Relaxed structures from a DFT study of gaseous SnHEt2; name: diethylhydridotin

They can include metastable forms and fragments. An ion may have rearranged or come apart. Learned potentials proposed many of the starting structures.

The neutral form of SnHEt2 (4 C, 11 H and 1 Sn atoms, doublet), relaxed in ωB97X-D3(BJ):
16
pbc="F F F"
Sn -0.883 -1.172 -0.814
H -2.492 -1.494 -0.261
C 0.703 1.383 -1.531
C -0.74 0.923 -1.319
H 0.762 2.464 -1.743
H 1.177 0.856 -2.375
H 1.325 1.192 -0.64
H -1.356 1.118 -2.211
H -1.212 1.472 -0.486
C 0.161 -0.525 1.99
C 0.459 -1.499 0.846
H -0.87 -0.642 2.365
H 0.84 -0.68 2.846
H 0.273 0.525 1.671
H 0.358 -2.544 1.177
H 1.493 -1.378 0.485

The cation of SnHEt2 (4 C, 11 H and 1 Sn atoms, charge +1, singlet), relaxed in ωB97X-D3(BJ):
16
pbc="F F F"
Sn 0.758 0.314 -0.633
H 1.935 1.29 -1.373
C 0.007 2.596 1.288
C -0.357 1.148 0.951
H -0.619 2.952 2.121
H -0.16 3.273 0.437
H 1.058 2.695 1.6
H -1.417 1.036 0.659
H -0.215 0.465 1.807
C -0.598 -2.443 -0.597
C 0.486 -1.654 -1.336
H -0.371 -2.553 0.474
H -1.588 -1.971 -0.69
H -0.676 -3.455 -1.022
H 0.279 -1.559 -2.417
H 1.479 -2.134 -1.269

The anion of SnHEt2 (4 C, 11 H and 1 Sn atoms, charge -1, singlet), relaxed in ωB97X-D3(BJ):
16
pbc="F F F"
Sn -0.808 -1.368 -1.043
H -2.36 -1.379 -0.12
C 0.705 1.344 -1.506
C -0.717 0.858 -1.218
H 0.79 2.442 -1.644
H 1.109 0.87 -2.42
H 1.392 1.069 -0.685
H -1.397 1.166 -2.034
H -1.103 1.326 -0.294
C 0.093 -0.466 1.905
C 0.452 -1.461 0.8
H -0.96 -0.587 2.212
H 0.72 -0.563 2.817
H 0.197 0.575 1.554
H 0.379 -2.497 1.182
H 1.507 -1.328 0.492
